Relaxed structures from a DFT study of Mo on Si's site at the Si core of the basal 90° Shockley partial in SiC (P63mc)

They can include metastable forms and reference structures, such as a clean host or a free molecule. Learned potentials proposed many of the starting structures, and made any amorphous part.

The defect in the dipole's cell (C448MoSi447, charge +1, net moment 1 μB), relaxed in r2SCAN:
896
Lattice="19.5527 -20.1928 -1.5565 17.7566 20.1928 1.5522 0 0 12.3107" pbc="T T T"
C 8.889 -5.501 -0.065
C 17.58 -17.962 -0.017
Si 19.374 -17.34 -0.011
C 19.457 -15.448 -0.012
Si 15.951 -14.781 -0.013
Si 21.247 -14.824 -0.013
C 15.975 -12.895 -0.013
C 21.285 -12.922 -0.015
Si 14.212 -12.261 -0.013
Si 19.515 -12.286 -0.013
Si 24.854 -12.315 -0.021
C 14.207 -10.392 -0.014
C 19.521 -10.395 -0.013
C 24.865 -10.403 -0.015
Si 12.431 -9.782 -0.016
Si 17.744 -9.762 -0.012
Si 23.083 -9.761 -0.013
Si 28.433 -9.768 -0.017
C 12.412 -7.911 -0.021
C 17.72 -7.87 -0.011
C 23.073 -7.85 -0.01
C 28.44 -7.836 -0.01
Si 8.883 -7.349 -0.037
Si 14.171 -7.277 -0.013
Si 19.489 -7.241 -0.01
Si 24.854 -7.211 -0.009
Si 30.232 -7.211 -0.017
C 14.13 -5.402 -0.01
C 19.436 -5.351 -0.008
C 24.824 -5.297 -0.004
C 30.254 -5.287 -0.02
Si 10.644 -4.884 -0.021
Si 5.407 -4.811 -0.023
Si 15.874 -4.745 -0.007
Si 21.199 -4.71 -0.008
Si 32.077 -4.69 -0.013
Si 26.611 -4.646 0.023
C 10.652 -3.053 -0.01
C 5.489 -2.925 -0.02
C 15.774 -2.855 0.001
C 21.087 -2.814 -0.009
C 32.15 -2.78 -0.017
Si 13.989 -2.252 0.003
Si 3.788 -2.238 0.009
Si 19.266 -2.199 -0.004
Si 24.647 -2.13 0.012
Si 30.363 -2.112 -0.029
C 13.787 -0.364 0.027
C 19.063 -0.314 0
C 36.006 -0.302 -0.008
C 26.557 -2.704 0.076
C 4.053 -0.346 0.069
Si 5.932 0.243 0.121
Si 11.992 0.23 0.07
Mo 27.55 0.461 0.235
Si 9.407 0.205 1.2
C 8.071 -3.026 1.361
Si 25.17 0.511 1.428
C 8.97 2.096 1.411
C 20.232 -17.979 1.531
C 22.121 -15.467 1.527
C 16.809 -15.428 1.525
Si 23.922 -14.853 1.52
Si 18.589 -14.805 1.525
C 13.329 -12.872 1.525
C 18.625 -12.91 1.525
C 23.954 -12.942 1.52
Si 16.861 -12.274 1.526
Si 22.18 -12.298 1.524
C 11.551 -10.403 1.524
C 16.861 -10.393 1.526
C 22.19 -10.398 1.526
C 27.54 -10.413 1.521
Si 9.773 -9.801 1.521
Si 15.086 -9.769 1.526
Si 20.408 -9.763 1.527
Si 25.76 -9.763 1.524
C 9.765 -7.939 1.509
C 15.063 -7.888 1.525
C 20.389 -7.863 1.529
C 25.759 -7.839 1.529
Si 11.529 -7.319 1.524
Si 16.824 -7.253 1.528
Si 22.164 -7.231 1.529
Si 27.545 -7.2 1.534
C 6.255 -5.455 1.514
C 11.508 -5.46 1.528
C 16.772 -5.369 1.531
C 22.116 -5.335 1.532
C 27.547 -5.275 1.548
Si 8.028 -4.875 1.455
Si 13.241 -4.783 1.528
Si 18.526 -4.726 1.532
Si 23.888 -4.688 1.534
Si 29.373 -4.661 1.532
C 2.886 -2.87 1.54
C 13.168 -2.893 1.541
C 18.414 -2.833 1.535
C 23.778 -2.789 1.536
C 29.422 -2.745 1.531
Si 6.372 -2.357 1.524
Si 11.396 -2.308 1.525
Si 16.61 -2.215 1.541
Si 21.939 -2.182 1.534
Si 33.11 -2.172 1.525
C 1.342 -0.316 1.549
C 21.709 -0.297 1.532
C 33.356 -0.277 1.501
Si 19.902 0.328 1.541
Si 35.164 0.34 1.524
Si 29.958 0.486 1.48
C 3.354 2.194 1.549
C 14.386 2.179 1.549
C 19.735 2.22 1.542
C 30.096 2.348 1.547
Si 5.184 2.795 1.542
Si 10.755 2.757 1.514
Si 16.157 2.822 1.545
Si 21.477 2.865 1.541
Si 31.883 2.925 1.539
C 5.25 4.696 1.534
C 10.69 4.659 1.529
C 16.071 4.713 1.542
C 21.403 4.748 1.544
C 31.931 4.801 1.539
Si 7.058 5.305 1.507
Si 12.472 5.315 1.538
Si 17.841 5.356 1.542
Si 23.152 5.402 1.549
Si 28.433 5.475 1.548
C 7.078 7.227 1.525
C 12.446 7.226 1.539
C 17.8 7.251 1.542
C 23.123 7.28 1.545
C 28.429 7.333 1.541
Si 10.656 7.851 1.536
Si 16.014 7.87 1.542
Si 21.344 7.887 1.543
Si 26.653 7.923 1.546
C 10.659 9.771 1.54
C 16.007 9.766 1.542
C 21.33 9.765 1.541
C 26.645 9.781 1.536
Si 14.23 10.402 1.542
Si 19.559 10.396 1.542
Si 24.867 10.387 1.538
C 14.25 12.311 1.545
C 19.571 12.287 1.543
C 24.866 12.253 1.533
Si 16.04 12.93 1.545
Si 21.347 12.9 1.54
C 16.092 14.826 1.548
C 21.388 14.781 1.541
Si 17.89 15.45 1.548
Si 27.587 -2.189 1.635
C 11.156 -0.419 1.591
C 16.396 -0.33 1.558
Si 3.152 0.302 1.566
Si 14.573 0.286 1.582
C 24.95 2.357 1.553
Si 26.679 2.986 1.608
C 26.677 4.845 1.575
C 18 17.347 1.554
Si 16.253 17.996 1.55
C 6.744 -0.522 1.756
C 27.911 -0.342 1.934
C 8.277 -0.526 2.469
Si 8.807 -2.356 2.904
Si 8.882 -7.336 3.043
C 8.878 -5.477 3.018
Si 10.617 -4.828 3.048
C 24.437 -0.247 3.004
C 30.758 -0.229 2.988
Si 22.565 0.357 3.048
Si 32.545 0.374 3.037
Si 7.944 2.718 2.97
C 7.956 4.641 3.024
C 17.573 -17.962 3.062
Si 19.369 -17.339 3.066
C 19.454 -15.447 3.065
Si 15.956 -14.774 3.065
Si 21.244 -14.823 3.064
C 15.979 -12.892 3.065
C 21.283 -12.922 3.063
Si 14.212 -12.268 3.067
Si 19.513 -12.287 3.065
Si 24.856 -12.317 3.057
C 14.208 -10.398 3.065
C 19.52 -10.395 3.066
C 24.866 -10.404 3.063
Si 12.434 -9.787 3.063
Si 17.743 -9.763 3.066
Si 23.083 -9.763 3.065
Si 28.433 -9.767 3.063
C 12.418 -7.921 3.058
C 17.719 -7.872 3.067
C 23.072 -7.853 3.068
C 28.44 -7.836 3.073
Si 14.173 -7.278 3.062
Si 19.488 -7.242 3.068
Si 24.852 -7.215 3.069
Si 30.232 -7.21 3.073
C 14.133 -5.403 3.063
C 19.433 -5.353 3.071
C 24.82 -5.308 3.072
C 30.255 -5.286 3.081
Si 5.408 -4.817 3.063
Si 15.873 -4.743 3.07
Si 21.197 -4.712 3.071
Si 26.603 -4.658 3.089
Si 32.08 -4.694 3.072
C 5.494 -2.939 3.071
C 10.575 -2.934 3.055
C 15.771 -2.851 3.078
C 21.081 -2.818 3.072
C 32.161 -2.79 3.074
C 26.538 -2.738 3.107
Si 3.783 -2.248 3.079
Si 13.98 -2.245 3.085
Si 19.263 -2.2 3.074
Si 24.669 -2.138 3.055
Si 30.386 -2.11 3.064
C 13.702 -0.364 3.139
C 3.971 -0.35 3.108
C 19.053 -0.315 3.072
C 35.997 -0.3 3.073
Si 5.766 0.24 3.145
Si 0.504 0.322 3.091
Si 17.251 0.312 3.085
C 6.069 2.13 3.066
C 11.665 2.121 3.085
C 17.076 2.205 3.081
C 22.368 2.243 3.079
C 32.709 2.264 3.071
Si 2.49 2.83 3.091
Si 13.456 2.783 3.089
Si 18.83 2.844 3.078
Si 24.085 2.92 3.101
Si 34.491 2.877 3.073
Si 29.288 3.021 3.1
C 13.38 4.681 3.079
C 18.746 4.73 3.079
C 24.041 4.792 3.095
C 29.306 4.864 3.082
Si 9.761 5.277 3.064
Si 15.16 5.335 3.081
Si 20.504 5.374 3.081
Si 25.788 5.449 3.105
Si 31.078 5.451 3.08
C 9.76 7.206 3.074
C 15.124 7.239 3.081
C 20.466 7.262 3.081
C 25.773 7.313 3.088
Si 7.979 7.858 3.068
Si 13.335 7.86 3.08
Si 18.685 7.879 3.08
Si 23.996 7.906 3.083
Si 29.314 7.93 3.081
C 13.333 9.768 3.082
C 18.673 9.766 3.08
C 23.984 9.771 3.078
Si 11.554 10.416 3.08
Si 16.899 10.4 3.081
Si 22.212 10.392 3.079
C 11.567 12.343 3.084
C 16.918 12.299 3.083
C 22.217 12.271 3.078
Si 18.699 12.918 3.082
Si 23.99 12.871 3.072
Si 13.365 12.951 3.083
C 18.751 14.809 3.085
C 13.406 14.856 3.085
Si 20.538 15.428 3.083
Si 15.219 15.468 3.085
C 15.319 17.369 3.087
Si 18.909 17.98 3.093
Si 11.822 0.221 3.186
C 27.548 2.373 3.159
Si 27.874 0.576 3.572
Si 8.34 0.214 4.292
C 8.057 -3.005 4.494
Si 29.977 0.552 4.5
C 8.797 2.081 4.501
C 20.229 -17.978 4.604
Si 22.039 -17.36 4.608
C 22.12 -15.465 4.602
C 16.807 -15.431 4.603
Si 23.921 -14.852 4.595
Si 18.588 -14.807 4.605
C 13.325 -12.883 4.604
C 18.624 -12.911 4.604
C 23.954 -12.941 4.596
Si 16.86 -12.276 4.605
Si 22.179 -12.298 4.601
C 11.551 -10.404 4.601
C 16.861 -10.394 4.605
C 22.19 -10.398 4.604
C 27.539 -10.415 4.598
Si 9.774 -9.802 4.596
Si 15.086 -9.768 4.603
Si 20.409 -9.762 4.604
Si 25.76 -9.762 4.602
C 9.766 -7.941 4.582
C 15.062 -7.886 4.603
C 20.391 -7.861 4.606
C 25.759 -7.838 4.608
Si 11.528 -7.317 4.588
Si 16.824 -7.253 4.605
Si 22.167 -7.229 4.607
Si 27.543 -7.194 4.614
C 6.256 -5.461 4.595
C 11.507 -5.454 4.581
C 16.771 -5.368 4.608
C 22.121 -5.33 4.61
C 27.532 -5.26 4.629
Si 8.02 -4.865 4.554
Si 13.248 -4.794 4.602
Si 18.525 -4.726 4.61
Si 23.896 -4.68 4.61
Si 29.333 -4.613 4.609
C 2.888 -2.865 4.619
C 13.182 -2.915 4.612
C 18.412 -2.833 4.613
C 23.801 -2.774 4.606
C 29.326 -2.629 4.605
Si 11.415 -2.362 4.625
Si 6.375 -2.298 4.607
Si 16.611 -2.215 4.617
Si 21.945 -2.177 4.606
Si 33.118 -2.173 4.604
C 1.356 -0.317 4.639
C 16.409 -0.33 4.623
C 21.703 -0.295 4.579
C 33.339 -0.277 4.593
Si 14.598 0.288 4.64
Si 19.896 0.328 4.601
Si 35.152 0.341 4.609
Si 25.11 0.382 4.615
C 3.368 2.188 4.633
C 14.402 2.181 4.622
C 19.727 2.22 4.615
C 24.966 2.281 4.636
C 30.15 2.398 4.621
Si 10.686 2.684 4.598
Si 5.204 2.781 4.626
Si 16.165 2.825 4.62
Si 21.467 2.865 4.616
Si 31.901 2.948 4.617
C 10.657 4.619 4.609
C 5.257 4.685 4.614
C 16.076 4.715 4.619
C 21.399 4.749 4.618
C 26.667 4.838 4.647
C 31.945 4.816 4.616
Si 7.065 5.291 4.586
Si 12.455 5.295 4.615
Si 17.843 5.357 4.619
Si 23.144 5.415 4.623
Si 28.429 5.459 4.631
C 7.081 7.219 4.603
C 12.438 7.215 4.617
C 17.802 7.252 4.619
C 23.118 7.288 4.62
C 28.428 7.323 4.621
Si 10.654 7.851 4.613
Si 16.016 7.871 4.619
Si 21.341 7.891 4.62
Si 26.653 7.921 4.624
C 10.658 9.771 4.617
C 16.008 9.766 4.619
C 21.328 9.767 4.618
C 26.645 9.779 4.614
Si 14.23 10.404 4.619
Si 19.557 10.397 4.619
Si 24.869 10.388 4.615
C 14.25 12.313 4.621
C 19.57 12.287 4.621
C 24.867 12.257 4.61
Si 16.04 12.931 4.621
Si 21.346 12.899 4.618
C 16.092 14.827 4.623
C 21.387 14.78 4.62
Si 17.89 15.452 4.624
C 17.999 17.351 4.63
Si 16.249 17.996 4.627
Si 27.37 -2.083 4.681
C 6.593 -0.402 4.686
Si 3.179 0.298 4.665
Si 26.671 2.982 4.68
C 11.026 -0.532 4.835
C 26.87 -0.25 4.849
C 9.484 -0.553 5.511
Si 8.974 -2.384 5.969
C 17.579 -17.963 6.139
Si 19.373 -17.341 6.144
C 19.457 -15.448 6.143
Si 15.944 -14.789 6.141
Si 21.246 -14.824 6.142
C 15.972 -12.9 6.142
C 21.284 -12.922 6.141
Si 14.209 -12.267 6.141
Si 19.515 -12.287 6.142
Si 24.854 -12.315 6.134
C 14.206 -10.396 6.141
C 19.521 -10.395 6.143
C 24.865 -10.403 6.14
Si 12.431 -9.782 6.139
Si 17.744 -9.762 6.143
Si 23.083 -9.761 6.142
Si 28.434 -9.77 6.138
C 12.412 -7.911 6.134
C 17.72 -7.871 6.144
C 23.074 -7.849 6.146
C 28.443 -7.842 6.145
Si 8.883 -7.349 6.118
Si 14.171 -7.277 6.142
Si 19.488 -7.241 6.145
Si 24.855 -7.208 6.147
Si 30.233 -7.212 6.137
C 8.889 -5.501 6.09
C 14.13 -5.401 6.145
C 19.434 -5.351 6.148
C 30.258 -5.292 6.132
Si 10.644 -4.884 6.135
Si 5.407 -4.811 6.132
Si 15.874 -4.745 6.148
Si 21.197 -4.709 6.147
Si 32.079 -4.692 6.142
C 10.653 -3.053 6.145
C 5.488 -2.925 6.135
C 21.083 -2.812 6.146
C 32.158 -2.784 6.136
Si 30.374 -2.113 6.125
C 24.23 -0.265 6.115
C 35.997 -0.301 6.145
C 30.655 -0.219 6.08
Si 22.486 0.349 6.134
Si 32.502 0.376 6.123
C 11.692 2.122 6.141
Si 7.955 2.722 6.089
C 7.96 4.643 6.124
Si 9.761 5.28 6.143
Si 7.979 7.858 6.145
C 24.825 -5.294 6.153
Si 26.613 -4.635 6.188
C 15.775 -2.854 6.156
C 26.559 -2.7 6.249
Si 13.989 -2.251 6.158
Si 3.788 -2.238 6.164
Si 19.264 -2.198 6.151
Si 24.635 -2.124 6.173
C 13.788 -0.364 6.182
C 4.053 -0.346 6.224
C 19.06 -0.312 6.152
Si 11.993 0.23 6.226
Si 0.494 0.324 6.164
Si 17.244 0.312 6.165
C 6.1 2.139 6.182
C 17.073 2.204 6.162
C 22.349 2.245 6.152
C 32.702 2.261 6.152
C 27.518 2.351 6.225
Si 13.469 2.795 6.152
Si 18.828 2.841 6.158
Si 24.065 2.937 6.154
Si 34.487 2.873 6.156
Si 29.271 2.956 6.174
C 13.385 4.688 6.155
C 18.745 4.729 6.158
C 24.031 4.804 6.156
C 29.296 4.826 6.166
Si 15.163 5.338 6.156
Si 20.503 5.373 6.159
Si 31.068 5.434 6.157
Si 25.782 5.45 6.177
C 9.761 7.209 6.151
C 15.126 7.24 6.157
C 20.466 7.262 6.159
C 25.771 7.314 6.164
Si 13.336 7.858 6.155
Si 18.685 7.879 6.159
Si 23.994 7.906 6.16
Si 29.313 7.929 6.157
C 13.335 9.765 6.156
C 18.673 9.766 6.158
C 23.984 9.771 6.155
Si 11.556 10.411 6.157
Si 16.899 10.4 6.159
Si 22.211 10.392 6.157
C 11.573 12.332 6.16
C 16.917 12.299 6.16
C 22.216 12.271 6.156
Si 13.368 12.948 6.161
Si 18.699 12.919 6.16
Si 23.99 12.868 6.151
C 18.751 14.81 6.162
C 13.412 14.851 6.163
Si 20.538 15.431 6.161
Si 15.221 15.467 6.163
C 15.325 17.368 6.165
Si 18.91 17.98 6.173
Si 5.932 0.243 6.276
Si 27.158 0.538 6.548
Si 9.407 0.205 7.356
C 8.071 -3.026 7.516
Si 8.028 -4.875 7.611
Si 25.066 0.536 7.572
C 8.97 2.096 7.567
C 20.232 -17.98 7.686
C 22.121 -15.467 7.682
C 16.809 -15.429 7.679
Si 23.922 -14.853 7.675
Si 18.589 -14.805 7.68
C 13.328 -12.875 7.681
C 18.625 -12.91 7.68
C 23.954 -12.942 7.675
Si 16.86 -12.276 7.679
Si 22.18 -12.298 7.679
C 11.551 -10.402 7.678
C 16.861 -10.394 7.68
C 22.19 -10.397 7.681
C 27.54 -10.414 7.677
Si 9.773 -9.801 7.676
Si 15.086 -9.769 7.679
Si 20.409 -9.763 7.682
Si 25.76 -9.762 7.679
C 9.765 -7.938 7.664
C 15.063 -7.888 7.679
C 20.39 -7.863 7.684
C 25.761 -7.839 7.684
Si 11.529 -7.319 7.679
Si 16.824 -7.253 7.683
Si 22.165 -7.23 7.684
Si 27.549 -7.203 7.687
C 6.255 -5.455 7.669
C 11.508 -5.46 7.683
C 16.772 -5.368 7.687
C 22.115 -5.334 7.687
C 27.557 -5.284 7.697
Si 13.241 -4.783 7.684
Si 18.526 -4.725 7.687
Si 23.887 -4.684 7.689
Si 29.382 -4.666 7.685
C 2.885 -2.87 7.695
C 13.168 -2.893 7.696
C 18.414 -2.831 7.691
C 23.77 -2.788 7.694
C 29.453 -2.765 7.685
Si 6.371 -2.357 7.68
Si 11.396 -2.308 7.68
Si 16.611 -2.215 7.697
Si 21.934 -2.177 7.69
Si 33.112 -2.174 7.68
C 11.157 -0.419 7.747
C 1.34 -0.316 7.702
C 16.398 -0.329 7.715
C 21.689 -0.294 7.688
C 33.347 -0.278 7.66
Si 3.151 0.302 7.72
Si 14.574 0.286 7.738
Si 19.892 0.328 7.697
Si 35.158 0.339 7.68
Si 29.934 0.401 7.669
C 3.353 2.193 7.704
C 14.387 2.179 7.705
C 19.728 2.22 7.697
C 30.089 2.292 7.707
C 24.912 2.39 7.706
Si 5.184 2.795 7.698
Si 10.755 2.757 7.669
Si 16.158 2.822 7.701
Si 21.469 2.866 7.695
Si 31.865 2.902 7.694
Si 26.659 3.002 7.745
C 5.25 4.696 7.689
C 10.69 4.659 7.685
C 16.072 4.713 7.697
C 21.4 4.749 7.699
C 31.924 4.785 7.695
C 26.668 4.853 7.723
Si 7.058 5.305 7.662
Si 12.472 5.315 7.694
Si 17.842 5.355 7.697
Si 23.147 5.407 7.704
Si 28.428 5.468 7.698
C 7.078 7.227 7.681
C 12.446 7.226 7.695
C 17.801 7.251 7.697
C 23.121 7.284 7.7
C 28.428 7.329 7.695
Si 10.657 7.851 7.691
Si 16.015 7.87 7.697
Si 21.342 7.889 7.698
Si 26.652 7.924 7.699
C 10.66 9.769 7.695
C 16.008 9.766 7.698
C 21.329 9.766 7.696
C 26.645 9.782 7.691
Si 14.23 10.402 7.697
Si 19.558 10.397 7.697
Si 24.867 10.387 7.693
C 14.25 12.311 7.7
C 19.571 12.288 7.698
C 24.865 12.253 7.688
Si 16.039 12.93 7.7
Si 21.346 12.9 7.695
C 16.092 14.826 7.702
C 21.387 14.782 7.696
Si 17.889 15.451 7.702
C 17.998 17.348 7.708
Si 16.25 17.995 7.704
Si 27.659 -2.114 7.752
C 6.744 -0.522 7.912
C 28.178 -0.25 7.87
C 8.277 -0.526 8.625
Si 8.807 -2.356 9.059
Si 7.944 2.718 9.125
C 17.577 -17.961 9.218
Si 19.371 -17.339 9.222
C 19.455 -15.447 9.22
Si 15.958 -14.773 9.218
Si 21.244 -14.823 9.219
C 15.98 -12.891 9.22
C 21.283 -12.921 9.218
Si 14.214 -12.264 9.219
Si 19.514 -12.286 9.219
Si 24.856 -12.316 9.212
C 14.209 -10.395 9.219
C 19.52 -10.395 9.221
C 24.866 -10.404 9.218
Si 12.434 -9.786 9.217
Si 17.743 -9.763 9.22
Si 23.083 -9.762 9.22
Si 28.433 -9.768 9.218
C 12.418 -7.921 9.213
C 17.719 -7.871 9.222
C 23.074 -7.851 9.222
C 28.442 -7.838 9.228
Si 8.882 -7.336 9.199
Si 14.173 -7.278 9.217
Si 19.488 -7.241 9.223
Si 24.855 -7.211 9.223
Si 30.234 -7.213 9.229
C 8.878 -5.477 9.173
C 14.133 -5.402 9.218
C 19.434 -5.352 9.226
C 24.826 -5.301 9.224
C 30.26 -5.293 9.237
Si 5.408 -4.817 9.218
Si 10.617 -4.828 9.203
Si 15.873 -4.743 9.225
Si 21.197 -4.71 9.226
Si 32.084 -4.697 9.228
Si 26.615 -4.649 9.218
C 5.494 -2.939 9.226
C 10.575 -2.934 9.21
C 15.771 -2.85 9.233
C 21.081 -2.816 9.23
C 32.174 -2.797 9.232
C 26.564 -2.728 9.209
Si 3.783 -2.248 9.234
Si 13.98 -2.245 9.24
Si 19.264 -2.199 9.232
Si 24.677 -2.128 9.198
Si 30.404 -2.115 9.223
C 19.056 -0.314 9.234
C 35.998 -0.301 9.227
C 24.393 -0.241 9.158
C 30.789 -0.238 9.185
Si 0.504 0.322 9.246
Si 17.252 0.312 9.244
Si 22.548 0.359 9.206
Si 32.554 0.37 9.211
C 6.069 2.13 9.221
C 11.665 2.121 9.241
C 17.076 2.205 9.238
C 22.357 2.246 9.237
C 32.712 2.261 9.228
Si 2.49 2.83 9.246
Si 13.457 2.783 9.244
Si 18.83 2.844 9.236
Si 34.491 2.876 9.228
Si 29.284 3.01 9.236
C 7.956 4.641 9.18
C 13.38 4.681 9.235
C 18.746 4.73 9.236
C 29.303 4.858 9.233
Si 9.761 5.277 9.219
Si 15.16 5.335 9.237
Si 20.504 5.374 9.238
Si 31.076 5.447 9.232
C 9.76 7.206 9.229
C 15.125 7.239 9.236
C 20.466 7.262 9.237
C 25.771 7.319 9.242
Si 7.979 7.858 9.223
Si 13.335 7.859 9.236
Si 18.685 7.879 9.236
Si 23.994 7.908 9.239
Si 29.314 7.931 9.233
C 13.333 9.767 9.237
C 18.673 9.766 9.236
C 23.983 9.772 9.233
Si 11.554 10.415 9.235
Si 16.899 10.4 9.236
Si 22.211 10.392 9.235
C 11.568 12.341 9.238
C 16.917 12.299 9.238
C 22.216 12.272 9.234
Si 13.366 12.95 9.238
Si 18.699 12.919 9.238
Si 23.989 12.871 9.227
C 18.751 14.809 9.24
C 13.408 14.853 9.239
Si 20.537 15.428 9.238
Si 15.22 15.467 9.241
C 15.322 17.368 9.242
Si 18.908 17.98 9.248
C 13.702 -0.364 9.295
C 3.97 -0.35 9.263
Si 5.766 0.24 9.3
Si 11.822 0.221 9.342
C 27.531 2.378 9.287
Si 24.068 2.936 9.252
C 24.034 4.804 9.254
Si 25.781 5.458 9.253
Si 27.839 0.561 9.534
Si 8.339 0.214 10.447
C 8.056 -3.005 10.65
C 9.766 -7.94 10.737
Si 11.528 -7.317 10.743
C 11.507 -5.454 10.736
Si 8.02 -4.865 10.71
Si 25.112 0.391 10.75
Si 29.965 0.563 10.659
C 8.797 2.081 10.656
Si 7.065 5.291 10.742
C 20.231 -17.978 10.76
Si 22.04 -17.359 10.764
C 22.12 -15.465 10.757
C 16.809 -15.428 10.758
Si 23.921 -14.851 10.75
Si 18.59 -14.805 10.759
C 13.331 -12.87 10.759
C 18.625 -12.91 10.759
C 23.954 -12.941 10.751
Si 16.861 -12.274 10.759
Si 22.18 -12.298 10.756
C 11.551 -10.402 10.756
C 16.861 -10.392 10.76
C 22.19 -10.397 10.758
C 27.539 -10.414 10.754
Si 9.774 -9.802 10.752
Si 15.086 -9.767 10.758
Si 20.409 -9.762 10.759
Si 25.76 -9.762 10.757
C 15.062 -7.885 10.758
C 20.392 -7.861 10.761
C 25.759 -7.837 10.762
Si 16.824 -7.252 10.761
Si 22.168 -7.228 10.762
Si 27.543 -7.193 10.766
C 6.256 -5.46 10.751
C 16.771 -5.368 10.764
C 22.124 -5.328 10.764
C 27.532 -5.256 10.775
Si 13.248 -4.794 10.758
Si 18.525 -4.726 10.765
Si 23.9 -4.678 10.762
Si 29.336 -4.619 10.761
C 2.888 -2.865 10.775
C 13.182 -2.915 10.768
C 18.412 -2.833 10.77
C 23.812 -2.771 10.758
C 29.33 -2.635 10.755
Si 11.415 -2.362 10.78
Si 6.375 -2.298 10.762
Si 16.611 -2.216 10.773
Si 21.952 -2.177 10.762
Si 33.123 -2.173 10.762
Si 27.376 -2.122 10.789
C 6.593 -0.402 10.841
C 1.357 -0.317 10.794
C 16.41 -0.33 10.78
C 21.718 -0.294 10.751
C 26.843 -0.315 10.781
C 33.359 -0.279 10.757
Si 3.179 0.298 10.82
Si 14.598 0.288 10.796
Si 19.903 0.328 10.766
Si 35.163 0.341 10.768
C 3.368 2.188 10.788
C 14.402 2.181 10.778
C 19.73 2.219 10.775
C 24.966 2.287 10.778
C 30.149 2.406 10.769
Si 10.686 2.684 10.753
Si 5.204 2.781 10.781
Si 16.165 2.825 10.776
Si 21.47 2.865 10.776
Si 26.664 2.999 10.799
Si 31.904 2.951 10.765
C 10.657 4.619 10.764
C 5.257 4.686 10.769
C 16.076 4.714 10.775
C 21.4 4.749 10.778
C 26.668 4.85 10.793
C 31.947 4.819 10.77
Si 12.455 5.295 10.77
Si 17.843 5.357 10.775
Si 23.146 5.415 10.784
Si 28.432 5.47 10.777
C 7.081 7.219 10.758
C 12.438 7.215 10.772
C 17.802 7.252 10.775
C 23.119 7.289 10.78
C 28.429 7.33 10.773
Si 10.654 7.851 10.769
Si 16.016 7.871 10.774
Si 21.342 7.891 10.776
Si 26.652 7.923 10.778
C 10.659 9.77 10.773
C 16.008 9.766 10.775
C 21.329 9.767 10.774
C 26.644 9.78 10.769
Si 14.23 10.404 10.775
Si 19.557 10.397 10.775
Si 24.868 10.389 10.771
C 14.25 12.313 10.777
C 19.57 12.287 10.776
C 24.867 12.258 10.765
Si 16.04 12.931 10.777
Si 21.346 12.899 10.774
C 16.092 14.827 10.779
C 21.387 14.78 10.775
Si 17.89 15.451 10.78
C 17.999 17.35 10.786
Si 16.25 17.995 10.783
C 11.026 -0.532 10.99
C 9.483 -0.553 11.667
Si 8.974 -2.384 12.124
C 30.664 -0.215 12.237
Si 7.955 2.722 12.244
C 24.3 -0.259 12.286
Si 0.499 0.324 12.321
Si 17.245 0.312 12.322
Si 22.521 0.353 12.301
Si 32.521 0.381 12.278
C 6.1 2.14 12.337
C 11.692 2.122 12.296
C 17.074 2.204 12.318
C 22.365 2.244 12.312
C 32.704 2.266 12.306
Si 13.468 2.795 12.308
Si 18.83 2.841 12.315
Si 24.084 2.925 12.312
Si 34.491 2.876 12.309
Si 29.302 3.018 12.309
C 7.96 4.644 12.279
C 13.385 4.688 12.31
C 18.746 4.729 12.315
C 24.041 4.794 12.317
C 29.311 4.866 12.316
Si 9.761 5.281 12.299
Si 15.163 5.339 12.311
Si 20.504 5.373 12.316
Si 25.79 5.446 12.336
Si 31.082 5.454 12.31
C 9.761 7.209 12.306
C 15.126 7.241 12.312
C 20.466 7.261 12.315
C 25.774 7.311 12.321
Si 7.979 7.858 12.301
Si 13.336 7.858 12.31
Si 18.685 7.879 12.314
Si 23.996 7.905 12.317
Si 29.315 7.932 12.312
C 13.334 9.765 12.312
C 18.673 9.765 12.314
C 23.985 9.771 12.311
Si 11.556 10.411 12.313
Si 16.899 10.399 12.314
Si 22.212 10.391 12.312
C 11.573 12.332 12.318
C 16.917 12.299 12.316
C 22.217 12.27 12.311
Si 13.368 12.948 12.318
Si 18.699 12.919 12.315
Si 23.99 12.868 12.306
C 18.751 14.81 12.318
C 13.413 14.851 12.321
Si 20.538 15.431 12.317
Si 15.222 15.466 12.32
C 15.327 17.366 12.323
Si 18.911 17.98 12.328
C 27.543 2.456 12.359
